Relaxed crystal structures

Ca8Nb7O19(AsO7)(O2)3 (P1), relaxed in r2SCAN:
{"group": "P1", "cell": {"a": 9.022, "b": 8.234, "c": 9.967, "alpha": 107.76, "beta": 72.33, "gamma": 89.01}, "sites": [["Ca", "1a", 0.2189, 0.2044, 0.2205], ["Ca", "1a", 0.7626, 0.3054, 0.2785], ["Ca", "1a", 0.703, 0.9651, 0.4708], ["Ca", "1a", 0.2702, 0.0549, 0.5272], ["Ca", "1a", 0.2042, 0.7139, 0.7225], ["Ca", "1a", 0.7682, 0.802, 0.7783], ["Ca", "1a", 0.7071, 0.4605, 0.9698], ["Ca", "1a", 0.2616, 0.559, 0.0307], ["As", "1a", 0.5469, 0.9008, 0.1826], ["Nb", "1a", 0.426, 0.6146, 0.3112], ["Nb", "1a", 0.0478, 0.6599, 0.4358], ["Nb", "1a", 0.9263, 0.3643, 0.5639], ["Nb", "1a", 0.5468, 0.4037, 0.6855], ["Nb", "1a", 0.4278, 0.1089, 0.8198], ["Nb", "1a", 0.0481, 0.1577, 0.9394], ["Nb", "1a", 0.9171, 0.8661, 0.0684], ["O", "1a", 0.4594, 0.1807, 0.6324], ["O", "1a", 0.5173, 0.3309, 0.8707], ["O", "1a", 0.3857, 0.05, 0.2846], ["O", "1a", 0.5818, 0.439, 0.2101], ["O", "1a", 0.4306, 0.0541, 0.0062], ["O", "1a", 0.5545, 0.4646, 0.5], ["O", "1a", 0.254, 0.5033, 0.2598], ["O", "1a", 0.7018, 0.0251, 0.2263], ["O", "1a", 0.9515, 0.9372, 0.885], ["O", "1a", 0.0109, 0.085, 0.1252], ["O", "1a", 0.886, 0.8288, 0.5358], ["O", "1a", 0.096, 0.2046, 0.4665], ["O", "1a", 0.9201, 0.822, 0.2563], ["O", "1a", 0.0523, 0.2054, 0.7494], ["O", "1a", 0.7555, 0.2492, 0.5118], ["O", "1a", 0.223, 0.7694, 0.4861], ["O", "1a", 0.4478, 0.7042, 0.1336], ["O", "1a", 0.5373, 0.8256, 0.346], ["O", "1a", 0.3787, 0.5661, 0.7839], ["O", "1a", 0.5897, 0.9402, 0.7167], ["O", "1a", 0.4298, 0.5764, 0.5033], ["O", "1a", 0.5609, 0.9475, 1.0012], ["O", "1a", 0.2549, 0.9985, 0.7687], ["O", "1a", 0.7178, 0.5173, 0.7384], ["O", "1a", 0.9536, 0.4417, 0.3833], ["O", "1a", 0.0144, 0.5876, 0.6218], ["O", "1a", 0.8877, 0.3285, 0.0368], ["O", "1a", 0.0752, 0.6913, 0.9661], ["O", "1a", 0.9232, 0.3093, 0.7512], ["O", "1a", 0.0499, 0.7173, 0.251], ["O", "1a", 0.7361, 0.7502, 0.0336], ["O", "1a", 0.221, 0.2657, 0.9916]]}

RaCa7Nb8O24(O2)4 (P1), relaxed in r2SCAN:
{"group": "P1", "cell": {"a": 8.985, "b": 8.488, "c": 10.116, "alpha": 108.3, "beta": 73.18, "gamma": 90.17}, "sites": [["Ra", "1a", 0.244, 0.2059, 0.2268], ["Ca", "1a", 0.777, 0.2924, 0.2795], ["Ca", "1a", 0.7309, 0.9576, 0.4666], ["Ca", "1a", 0.258, 0.0456, 0.5473], ["Ca", "1a", 0.2277, 0.705, 0.7206], ["Ca", "1a", 0.7851, 0.7926, 0.7733], ["Ca", "1a", 0.7155, 0.4531, 0.9737], ["Ca", "1a", 0.2754, 0.549, 0.0286], ["Nb", "1a", 0.5714, 0.8729, 0.179], ["Nb", "1a", 0.4455, 0.5975, 0.3148], ["Nb", "1a", 0.0637, 0.6562, 0.4362], ["Nb", "1a", 0.9329, 0.3721, 0.5765], ["Nb", "1a", 0.5582, 0.3832, 0.6817], ["Nb", "1a", 0.4456, 0.0909, 0.8053], ["Nb", "1a", 0.0539, 0.1547, 0.9377], ["Nb", "1a", 0.9444, 0.862, 0.0629], ["O", "1a", 0.4713, 0.1615, 0.6243], ["O", "1a", 0.5402, 0.3067, 0.8576], ["O", "1a", 0.3981, 0.0075, 0.3002], ["O", "1a", 0.5786, 0.409, 0.2154], ["O", "1a", 0.4517, 0.0253, -0.0198], ["O", "1a", 0.5582, 0.4341, 0.4961], ["O", "1a", 0.2598, 0.5208, 0.2617], ["O", "1a", 0.7342, 0.0049, 0.2318], ["O", "1a", 0.9652, 0.9328, 0.8833], ["O", "1a", 0.0166, 0.0892, 0.1196], ["O", "1a", 0.9117, 0.8273, 0.5337], ["O", "1a", 0.0978, 0.2148, 0.4951], ["O", "1a", 0.9455, 0.8206, 0.2523], ["O", "1a", 0.0462, 0.2031, 0.7566], ["O", "1a", 0.7683, 0.2457, 0.5141], ["O", "1a", 0.2451, 0.7564, 0.4885], ["O", "1a", 0.4859, 0.655, 0.1201], ["O", "1a", 0.5757, 0.7817, 0.3439], ["O", "1a", 0.3893, 0.535, 0.7765], ["O", "1a", 0.6072, 0.9299, 0.7032], ["O", "1a", 0.4337, 0.5417, 0.4995], ["O", "1a", 0.5731, 0.926, 0.9904], ["O", "1a", 0.2635, 0.9894, 0.7649], ["O", "1a", 0.7256, 0.5105, 0.7376], ["O", "1a", 0.9611, 0.444, 0.3942], ["O", "1a", 0.026, 0.59, 0.6258], ["O", "1a", 0.8943, 0.319, 0.0393], ["O", "1a", 0.1207, 0.719, 0.972], ["O", "1a", 0.9266, 0.3161, 0.7613], ["O", "1a", 0.0656, 0.7096, 0.2511], ["O", "1a", 0.7811, 0.7322, 0.0106], ["O", "1a", 0.2361, 0.26, 0.9714]]}

Ca8TiNb6MoO24(O2)4 (P1), no spin, relaxed in r2SCAN:
{"group": "P1", "cell": {"a": 9.056, "b": 8.244, "c": 10.002, "alpha": 108.07, "beta": 72.3, "gamma": 88.83}, "sites": [["Ca", "1a", 0.2189, 0.2044, 0.2205], ["Ca", "1a", 0.7938, 0.2963, 0.2791], ["Ca", "1a", 0.7319, 0.9555, 0.4709], ["Ca", "1a", 0.2824, 0.0438, 0.5301], ["Ca", "1a", 0.2295, 0.694, 0.7128], ["Ca", "1a", 0.7935, 0.7845, 0.7706], ["Ca", "1a", 0.732, 0.4465, 0.961], ["Ca", "1a", 0.2906, 0.5383, 0.0215], ["Mo", "1a", 0.5711, 0.8917, 0.182], ["Nb", "1a", 0.4474, 0.5979, 0.311], ["Nb", "1a", 0.0685, 0.6369, 0.4337], ["Ti", "1a", 0.9536, 0.3443, 0.5575], ["Nb", "1a", 0.5779, 0.3908, 0.6797], ["Nb", "1a", 0.4482, 0.097, 0.8091], ["Nb", "1a", 0.0688, 0.1414, 0.9289], ["Nb", "1a", 0.9493, 0.847, 0.0599], ["O", "1a", 0.4821, 0.1652, 0.626], ["O", "1a", 0.5383, 0.3179, 0.8663], ["O", "1a", 0.4128, 0.0542, 0.272], ["O", "1a", 0.6127, 0.433, 0.2104], ["O", "1a", 0.4428, 0.0464, 0.003], ["O", "1a", 0.5768, 0.4419, 0.4919], ["O", "1a", 0.2817, 0.4854, 0.2547], ["O", "1a", 0.7324, 0.0068, 0.2324], ["O", "1a", 0.9769, 0.9197, 0.8774], ["O", "1a", 0.0346, 0.0681, 0.1161], ["O", "1a", 0.9054, 0.8065, 0.5301], ["O", "1a", 0.117, 0.1883, 0.459], ["O", "1a", 0.9459, 0.798, 0.2463], ["O", "1a", 0.0686, 0.191, 0.7441], ["O", "1a", 0.7805, 0.2373, 0.5094], ["O", "1a", 0.2443, 0.7539, 0.4807], ["O", "1a", 0.4799, 0.6808, 0.1276], ["O", "1a", 0.5434, 0.8227, 0.3586], ["O", "1a", 0.4072, 0.5537, 0.7768], ["O", "1a", 0.6121, 0.9294, 0.7152], ["O", "1a", 0.4497, 0.5503, 0.4963], ["O", "1a", 0.569, 0.9413, 1.0008], ["O", "1a", 0.2771, 0.9829, 0.7586], ["O", "1a", 0.7387, 0.508, 0.7364], ["O", "1a", 0.9838, 0.4194, 0.3727], ["O", "1a", 0.0397, 0.568, 0.6134], ["O", "1a", 0.9075, 0.311, 0.0306], ["O", "1a", 0.1093, 0.6776, 0.9586], ["O", "1a", 0.9416, 0.2963, 0.7442], ["O", "1a", 0.0758, 0.6942, 0.2434], ["O", "1a", 0.7696, 0.7403, 0.0157], ["O", "1a", 0.2402, 0.2522, 0.9822]]}

Ca8CrNb7O24(O2)4 (P1), relaxed in r2SCAN:
{"group": "P1", "cell": {"a": 9.09, "b": 8.168, "c": 9.987, "alpha": 107.71, "beta": 72.09, "gamma": 88.94}, "sites": [["Ca", "1a", 0.2189, 0.2044, 0.2205], ["Ca", "1a", 0.7806, 0.2884, 0.2755], ["Ca", "1a", 0.7183, 0.9472, 0.4678], ["Ca", "1a", 0.2872, 0.0418, 0.5323], ["Ca", "1a", 0.2189, 0.6978, 0.7219], ["Ca", "1a", 0.7855, 0.7896, 0.782], ["Ca", "1a", 0.7262, 0.4476, 0.9672], ["Ca", "1a", 0.2831, 0.5485, 0.0303], ["Cr", "1a", 0.5535, 0.9044, 0.1896], ["Nb", "1a", 0.4434, 0.611, 0.3145], ["Nb", "1a", 0.0645, 0.6448, 0.4348], ["Nb", "1a", 0.9441, 0.343, 0.56], ["Nb", "1a", 0.5649, 0.3933, 0.6847], ["Nb", "1a", 0.443, 0.0978, 0.819], ["Nb", "1a", 0.0642, 0.1419, 0.9387], ["Nb", "1a", 0.9328, 0.8418, 0.063], ["O", "1a", 0.4746, 0.1698, 0.6343], ["O", "1a", 0.5318, 0.3214, 0.872], ["O", "1a", 0.414, 0.0658, 0.2864], ["O", "1a", 0.6066, 0.4429, 0.2132], ["O", "1a", 0.4392, 0.042, 0.0109], ["O", "1a", 0.5659, 0.4432, 0.4965], ["O", "1a", 0.2746, 0.4946, 0.2589], ["O", "1a", 0.7235, 0.0005, 0.2277], ["O", "1a", 0.9741, 0.9198, 0.8791], ["O", "1a", 0.0259, 0.0703, 0.1219], ["O", "1a", 0.8986, 0.8091, 0.5344], ["O", "1a", 0.1113, 0.1778, 0.4607], ["O", "1a", 0.9321, 0.7963, 0.2525], ["O", "1a", 0.0703, 0.1907, 0.7475], ["O", "1a", 0.772, 0.2331, 0.5091], ["O", "1a", 0.2332, 0.7586, 0.4895], ["O", "1a", 0.4684, 0.7018, 0.1361], ["O", "1a", 0.5295, 0.8308, 0.3679], ["O", "1a", 0.4025, 0.5624, 0.784], ["O", "1a", 0.6064, 0.9303, 0.7218], ["O", "1a", 0.4392, 0.5527, 0.5008], ["O", "1a", 0.5737, 0.9583, 1.0152], ["O", "1a", 0.2739, 0.9842, 0.7672], ["O", "1a", 0.7368, 0.5019, 0.7332], ["O", "1a", 0.9775, 0.4188, 0.3766], ["O", "1a", 0.0328, 0.5661, 0.6172], ["O", "1a", 0.9019, 0.3115, 0.0338], ["O", "1a", 0.1011, 0.6767, 0.9645], ["O", "1a", 0.94, 0.2902, 0.7474], ["O", "1a", 0.0659, 0.6998, 0.2494], ["O", "1a", 0.7709, 0.7276, 0.0098], ["O", "1a", 0.2358, 0.2548, 0.9902]]}

BaCa7Nb8O24(O2)4 (P1), relaxed in r2SCAN:
{"group": "P1", "cell": {"a": 9.043, "b": 8.419, "c": 10.105, "alpha": 108.2, "beta": 72.82, "gamma": 89.74}, "sites": [["Ba", "1a", 0.2322, 0.2041, 0.2254], ["Ca", "1a", 0.7766, 0.2928, 0.2796], ["Ca", "1a", 0.7264, 0.9566, 0.4681], ["Ca", "1a", 0.2647, 0.0464, 0.5431], ["Ca", "1a", 0.2231, 0.7049, 0.7208], ["Ca", "1a", 0.7833, 0.7933, 0.7752], ["Ca", "1a", 0.7142, 0.4526, 0.9733], ["Ca", "1a", 0.277, 0.5472, 0.0286], ["Nb", "1a", 0.5682, 0.879, 0.1816], ["Nb", "1a", 0.4424, 0.598, 0.3148], ["Nb", "1a", 0.0616, 0.6544, 0.4366], ["Nb", "1a", 0.9325, 0.3676, 0.5743], ["Nb", "1a", 0.558, 0.3869, 0.683], ["Nb", "1a", 0.4427, 0.0938, 0.8084], ["Nb", "1a", 0.0544, 0.1522, 0.9366], ["Nb", "1a", 0.9414, 0.8583, 0.0628], ["O", "1a", 0.4713, 0.1647, 0.6264], ["O", "1a", 0.5345, 0.3123, 0.8615], ["O", "1a", 0.3983, 0.0247, 0.2969], ["O", "1a", 0.5843, 0.4147, 0.2149], ["O", "1a", 0.4488, 0.0339, -0.0131], ["O", "1a", 0.5584, 0.4372, 0.4969], ["O", "1a", 0.2606, 0.5135, 0.2623], ["O", "1a", 0.733, 0.0049, 0.2336], ["O", "1a", 0.9671, 0.9292, 0.8814], ["O", "1a", 0.0159, 0.085, 0.119], ["O", "1a", 0.9063, 0.8242, 0.534], ["O", "1a", 0.0972, 0.2078, 0.4896], ["O", "1a", 0.9415, 0.8147, 0.2518], ["O", "1a", 0.0495, 0.2015, 0.7546], ["O", "1a", 0.7674, 0.2444, 0.5142], ["O", "1a", 0.2396, 0.7578, 0.4883], ["O", "1a", 0.4813, 0.6606, 0.1236], ["O", "1a", 0.5613, 0.7927, 0.3519], ["O", "1a", 0.3907, 0.5427, 0.7781], ["O", "1a", 0.605, 0.9314, 0.7076], ["O", "1a", 0.4323, 0.5429, 0.4999], ["O", "1a", 0.5715, 0.9318, 0.9929], ["O", "1a", 0.2647, 0.9892, 0.7644], ["O", "1a", 0.7256, 0.5102, 0.738], ["O", "1a", 0.9615, 0.4399, 0.392], ["O", "1a", 0.025, 0.5863, 0.6245], ["O", "1a", 0.8938, 0.3173, 0.0376], ["O", "1a", 0.1149, 0.7097, 0.9708], ["O", "1a", 0.9272, 0.3124, 0.7594], ["O", "1a", 0.0641, 0.7059, 0.2505], ["O", "1a", 0.7766, 0.7335, 0.0111], ["O", "1a", 0.233, 0.2595, 0.9747]]}

Ca8Nb7SbO24(O2)4 (P1), relaxed in r2SCAN:
{"group": "P1", "cell": {"a": 9.089, "b": 8.272, "c": 10.022, "alpha": 108.01, "beta": 72.45, "gamma": 88.79}, "sites": [["Ca", "1a", 0.2189, 0.2044, 0.2205], ["Ca", "1a", 0.7713, 0.3045, 0.2792], ["Ca", "1a", 0.7115, 0.9621, 0.4681], ["Ca", "1a", 0.2711, 0.052, 0.5277], ["Ca", "1a", 0.2109, 0.7102, 0.7197], ["Ca", "1a", 0.7761, 0.8001, 0.7741], ["Ca", "1a", 0.7104, 0.4565, 0.9695], ["Ca", "1a", 0.2694, 0.5508, 0.0283], ["Sb", "1a", 0.5552, 0.8974, 0.1781], ["Nb", "1a", 0.4303, 0.6053, 0.3123], ["Nb", "1a", 0.0535, 0.6545, 0.4344], ["Nb", "1a", 0.9294, 0.3624, 0.5649], ["Nb", "1a", 0.5524, 0.4018, 0.6853], ["Nb", "1a", 0.4322, 0.1062, 0.8124], ["Nb", "1a", 0.0541, 0.1545, 0.9357], ["Nb", "1a", 0.9318, 0.8639, 0.0655], ["O", "1a", 0.4634, 0.1797, 0.6297], ["O", "1a", 0.5225, 0.3272, 0.8672], ["O", "1a", 0.3796, 0.0615, 0.2917], ["O", "1a", 0.5887, 0.4337, 0.2111], ["O", "1a", 0.4329, 0.0555, -0.0001], ["O", "1a", 0.5583, 0.4572, 0.4986], ["O", "1a", 0.2591, 0.496, 0.2609], ["O", "1a", 0.7227, 0.0237, 0.231], ["O", "1a", 0.9603, 0.9336, 0.8827], ["O", "1a", 0.0241, 0.0803, 0.1193], ["O", "1a", 0.892, 0.8235, 0.5326], ["O", "1a", 0.0933, 0.1982, 0.4683], ["O", "1a", 0.9302, 0.8155, 0.2524], ["O", "1a", 0.0553, 0.2048, 0.7491], ["O", "1a", 0.7598, 0.2482, 0.5131], ["O", "1a", 0.2264, 0.7637, 0.4849], ["O", "1a", 0.456, 0.6832, 0.1278], ["O", "1a", 0.5356, 0.8191, 0.3557], ["O", "1a", 0.386, 0.5649, 0.7824], ["O", "1a", 0.5949, 0.939, 0.7124], ["O", "1a", 0.431, 0.5633, 0.5013], ["O", "1a", 0.5671, 0.9524, 0.9906], ["O", "1a", 0.2601, 0.9954, 0.7634], ["O", "1a", 0.7215, 0.5165, 0.7383], ["O", "1a", 0.9601, 0.4364, 0.3826], ["O", "1a", 0.019, 0.5848, 0.6205], ["O", "1a", 0.8918, 0.3221, 0.0353], ["O", "1a", 0.09, 0.6914, 0.9646], ["O", "1a", 0.9276, 0.3109, 0.7524], ["O", "1a", 0.0563, 0.707, 0.2482], ["O", "1a", 0.7538, 0.7451, 0.023], ["O", "1a", 0.2258, 0.2631, 0.9858]]}

Ca8Nb7O20(PO6)(O2)3 (P1), relaxed in r2SCAN:
{"group": "P1", "cell": {"a": 9.096, "b": 8.087, "c": 9.974, "alpha": 107.22, "beta": 72.26, "gamma": 89.97}, "sites": [["Ca", "1a", 0.2189, 0.2044, 0.2205], ["Ca", "1a", 0.7764, 0.2895, 0.2685], ["Ca", "1a", 0.7134, 0.9471, 0.4738], ["Ca", "1a", 0.2809, 0.0552, 0.5346], ["Ca", "1a", 0.2183, 0.7027, 0.7188], ["Ca", "1a", 0.7817, 0.793, 0.784], ["Ca", "1a", 0.7284, 0.4383, 0.9585], ["Ca", "1a", 0.2891, 0.5576, 0.0264], ["P", "1a", 0.5329, 0.9321, 0.2075], ["Nb", "1a", 0.4421, 0.6264, 0.3168], ["Nb", "1a", 0.0625, 0.651, 0.4325], ["Nb", "1a", 0.9399, 0.3422, 0.5543], ["Nb", "1a", 0.5618, 0.3944, 0.6787], ["Nb", "1a", 0.4402, 0.1012, 0.8272], ["Nb", "1a", 0.061, 0.148, 0.9399], ["Nb", "1a", 0.9359, 0.8327, 0.0533], ["O", "1a", 0.473, 0.1718, 0.636], ["O", "1a", 0.5255, 0.3301, 0.8745], ["O", "1a", 0.4027, 0.0794, 0.2951], ["O", "1a", 0.606, 0.4651, 0.2131], ["O", "1a", 0.4335, 0.042, 0.0144], ["O", "1a", 0.5679, 0.453, 0.4915], ["O", "1a", 0.2793, 0.5095, 0.2532], ["O", "1a", 0.7019, -0.0174, 0.2054], ["O", "1a", 0.9754, 0.9229, 0.874], ["O", "1a", 0.0126, 0.0755, 0.1242], ["O", "1a", 0.8957, 0.8085, 0.5346], ["O", "1a", 0.0993, 0.1731, 0.4582], ["O", "1a", 0.9197, 0.7889, 0.249], ["O", "1a", 0.0682, 0.1988, 0.7475], ["O", "1a", 0.7659, 0.2325, 0.4994], ["O", "1a", 0.232, 0.766, 0.4889], ["O", "1a", 0.4763, 0.7444, 0.142], ["O", "1a", 0.5184, 0.8596, 0.3688], ["O", "1a", 0.4023, 0.563, 0.7762], ["O", "1a", 0.6058, 0.9395, 0.7264], ["O", "1a", 0.4449, 0.5687, 0.4987], ["O", "1a", 0.5726, 0.976, 1.0318], ["O", "1a", 0.271, 0.9909, 0.772], ["O", "1a", 0.7372, 0.4986, 0.7239], ["O", "1a", 0.9784, 0.4216, 0.3706], ["O", "1a", 0.0372, 0.5624, 0.6097], ["O", "1a", 0.8982, 0.3142, 0.0324], ["O", "1a", 0.116, 0.6924, 0.9638], ["O", "1a", 0.9356, 0.2878, 0.7426], ["O", "1a", 0.0603, 0.709, 0.2495], ["O", "1a", 0.8025, 0.6985, -0.0244], ["O", "1a", 0.2319, 0.2622, 0.9932]]}

Ca8TaNb7O24(O2)4 (P1), relaxed in r2SCAN:
{"group": "P1", "cell": {"a": 9.098, "b": 8.266, "c": 10.031, "alpha": 108.22, "beta": 72.34, "gamma": 88.79}, "sites": [["Ca", "1a", 0.2189, 0.2044, 0.2205], ["Ca", "1a", 0.7793, 0.2973, 0.2793], ["Ca", "1a", 0.7176, 0.9566, 0.4701], ["Ca", "1a", 0.2792, 0.0478, 0.5285], ["Ca", "1a", 0.2174, 0.7062, 0.7201], ["Ca", "1a", 0.7795, 0.7971, 0.7789], ["Ca", "1a", 0.7174, 0.4552, 0.9697], ["Ca", "1a", 0.2788, 0.5468, 0.0291], ["Ta", "1a", 0.5599, 0.897, 0.1847], ["Nb", "1a", 0.437, 0.6033, 0.3134], ["Nb", "1a", 0.0593, 0.6491, 0.4355], ["Nb", "1a", 0.9368, 0.3552, 0.5643], ["Nb", "1a", 0.5591, 0.3983, 0.6854], ["Nb", "1a", 0.4375, 0.1039, 0.8139], ["Nb", "1a", 0.0596, 0.149, 0.9355], ["Nb", "1a", 0.9374, 0.8555, 0.0643], ["O", "1a", 0.4698, 0.1764, 0.6301], ["O", "1a", 0.5274, 0.3257, 0.8687], ["O", "1a", 0.3942, 0.0644, 0.2854], ["O", "1a", 0.6002, 0.4361, 0.2148], ["O", "1a", 0.4352, 0.0535, 0.0009], ["O", "1a", 0.5628, 0.4497, 0.4982], ["O", "1a", 0.2669, 0.4915, 0.2624], ["O", "1a", 0.7293, 0.0125, 0.2362], ["O", "1a", 0.9689, 0.9274, 0.8809], ["O", "1a", 0.0278, 0.0763, 0.119], ["O", "1a", 0.896, 0.8162, 0.5339], ["O", "1a", 0.0999, 0.1882, 0.4662], ["O", "1a", 0.9346, 0.8052, 0.2515], ["O", "1a", 0.0624, 0.1994, 0.7483], ["O", "1a", 0.7668, 0.2425, 0.5127], ["O", "1a", 0.2303, 0.761, 0.4862], ["O", "1a", 0.4685, 0.6769, 0.13], ["O", "1a", 0.53, 0.8245, 0.3661], ["O", "1a", 0.3947, 0.5643, 0.7835], ["O", "1a", 0.6012, 0.9371, 0.715], ["O", "1a", 0.435, 0.5554, 0.5012], ["O", "1a", 0.5637, 0.9476, 0.9975], ["O", "1a", 0.267, 0.992, 0.7626], ["O", "1a", 0.7291, 0.5113, 0.7373], ["O", "1a", 0.9689, 0.4279, 0.381], ["O", "1a", 0.027, 0.5771, 0.6193], ["O", "1a", 0.896, 0.3158, 0.0341], ["O", "1a", 0.1006, 0.6882, 0.9658], ["O", "1a", 0.9345, 0.3051, 0.7516], ["O", "1a", 0.0622, 0.6992, 0.2482], ["O", "1a", 0.7658, 0.7421, 0.0142], ["O", "1a", 0.23, 0.2607, 0.9869]]}

Ca8Nb7VO24(O2)4 (P1), relaxed in r2SCAN:
{"group": "P1", "cell": {"a": 9.055, "b": 8.226, "c": 10.001, "alpha": 108.09, "beta": 72.22, "gamma": 88.9}, "sites": [["Ca", "1a", 0.2189, 0.2044, 0.2205], ["Ca", "1a", 0.7795, 0.292, 0.2784], ["Ca", "1a", 0.7166, 0.9507, 0.4709], ["Ca", "1a", 0.286, 0.0416, 0.5308], ["Ca", "1a", 0.2192, 0.7016, 0.7216], ["Ca", "1a", 0.7817, 0.7914, 0.782], ["Ca", "1a", 0.7208, 0.4541, 0.9711], ["Ca", "1a", 0.2821, 0.548, 0.0312], ["V", "1a", 0.5588, 0.8991, 0.1886], ["Nb", "1a", 0.4417, 0.6082, 0.3132], ["Nb", "1a", 0.0621, 0.6458, 0.4357], ["Nb", "1a", 0.9425, 0.3479, 0.5627], ["Nb", "1a", 0.5625, 0.3943, 0.6853], ["Nb", "1a", 0.4411, 0.1011, 0.8199], ["Nb", "1a", 0.0615, 0.1446, 0.9381], ["Nb", "1a", 0.9337, 0.8476, 0.0647], ["O", "1a", 0.4733, 0.1714, 0.6335], ["O", "1a", 0.5296, 0.3239, 0.8722], ["O", "1a", 0.4078, 0.0515, 0.2769], ["O", "1a", 0.604, 0.4379, 0.215], ["O", "1a", 0.4401, 0.0494, 0.0089], ["O", "1a", 0.5651, 0.4464, 0.4987], ["O", "1a", 0.2707, 0.4926, 0.2613], ["O", "1a", 0.7198, 0.0048, 0.2339], ["O", "1a", 0.9709, 0.9227, 0.8811], ["O", "1a", 0.0235, 0.0735, 0.1231], ["O", "1a", 0.8965, 0.8111, 0.5351], ["O", "1a", 0.1117, 0.185, 0.4637], ["O", "1a", 0.9324, 0.8012, 0.2534], ["O", "1a", 0.067, 0.1924, 0.7482], ["O", "1a", 0.7714, 0.2355, 0.5106], ["O", "1a", 0.2323, 0.7595, 0.4887], ["O", "1a", 0.4715, 0.6876, 0.1347], ["O", "1a", 0.5303, 0.8287, 0.3669], ["O", "1a", 0.3984, 0.5617, 0.7849], ["O", "1a", 0.6044, 0.9332, 0.7208], ["O", "1a", 0.4392, 0.5567, 0.5025], ["O", "1a", 0.5649, 0.9424, 1.0082], ["O", "1a", 0.2712, 0.9877, 0.7667], ["O", "1a", 0.7342, 0.5047, 0.7358], ["O", "1a", 0.9736, 0.4219, 0.3793], ["O", "1a", 0.0304, 0.571, 0.6192], ["O", "1a", 0.899, 0.3137, 0.0345], ["O", "1a", 0.0993, 0.6811, 0.9658], ["O", "1a", 0.9379, 0.2956, 0.7498], ["O", "1a", 0.0638, 0.6997, 0.2499], ["O", "1a", 0.7651, 0.7373, 0.0149], ["O", "1a", 0.2326, 0.2572, 0.9913]]}

Ca8Nb7O20(PO6)(O2)3 (P1), no spin, relaxed in r2SCAN:
{"group": "P1", "cell": {"a": 9.061, "b": 8.16, "c": 10.03, "alpha": 107.86, "beta": 72.66, "gamma": 89.83}, "sites": [["Ca", "1a", 0.2189, 0.2044, 0.2205], ["Ca", "1a", 0.7803, 0.2822, 0.2656], ["Ca", "1a", 0.718, 0.9405, 0.4682], ["Ca", "1a", 0.2864, 0.0377, 0.529], ["Ca", "1a", 0.2215, 0.6923, 0.7104], ["Ca", "1a", 0.7937, 0.7795, 0.767], ["Ca", "1a", 0.7308, 0.4366, 0.9578], ["Ca", "1a", 0.291, 0.5458, 0.0244], ["P", "1a", 0.5384, 0.9287, 0.1765], ["Nb", "1a", 0.4478, 0.6144, 0.3268], ["Nb", "1a", 0.0644, 0.6374, 0.4225], ["Nb", "1a", 0.9441, 0.334, 0.5513], ["Nb", "1a", 0.5633, 0.3912, 0.6758], ["Nb", "1a", 0.4429, 0.1003, 0.8181], ["Nb", "1a", 0.0636, 0.1354, 0.933], ["Nb", "1a", 0.9419, 0.8217, 0.0456], ["O", "1a", 0.471, 0.1691, 0.6352], ["O", "1a", 0.5241, 0.3315, 0.8722], ["O", "1a", 0.4065, 0.0601, 0.2862], ["O", "1a", 0.6152, 0.4585, 0.2105], ["O", "1a", 0.4336, 0.0465, 0.0111], ["O", "1a", 0.5548, 0.4186, 0.4835], ["O", "1a", 0.2792, 0.5077, 0.2499], ["O", "1a", 0.6939, 0.9666, 0.2084], ["O", "1a", 0.9818, 0.9104, 0.8663], ["O", "1a", 0.0136, 0.0639, 0.1178], ["O", "1a", 0.893, 0.7917, 0.5224], ["O", "1a", 0.1061, 0.1674, 0.4555], ["O", "1a", 0.9225, 0.7793, 0.2394], ["O", "1a", 0.0699, 0.1868, 0.7431], ["O", "1a", 0.7692, 0.2268, 0.4962], ["O", "1a", 0.2234, 0.7561, 0.4902], ["O", "1a", 0.4898, 0.742, 0.1495], ["O", "1a", 0.5126, 0.818, 0.4224], ["O", "1a", 0.4111, 0.5677, 0.7731], ["O", "1a", 0.6142, 0.9464, 0.7292], ["O", "1a", 0.413, 0.4997, 0.485], ["O", "1a", 0.5734, 0.9638, 0.0166], ["O", "1a", 0.2753, 0.9816, 0.7662], ["O", "1a", 0.74, 0.4915, 0.7197], ["O", "1a", 0.9831, 0.4061, 0.3636], ["O", "1a", 0.0332, 0.5565, 0.6055], ["O", "1a", 0.8991, 0.2994, 0.0254], ["O", "1a", 0.1184, 0.6769, 0.9552], ["O", "1a", 0.9396, 0.2818, 0.7392], ["O", "1a", 0.0623, 0.6973, 0.2408], ["O", "1a", 0.8029, 0.697, 0.9676], ["O", "1a", 0.234, 0.2517, 0.9892]]}
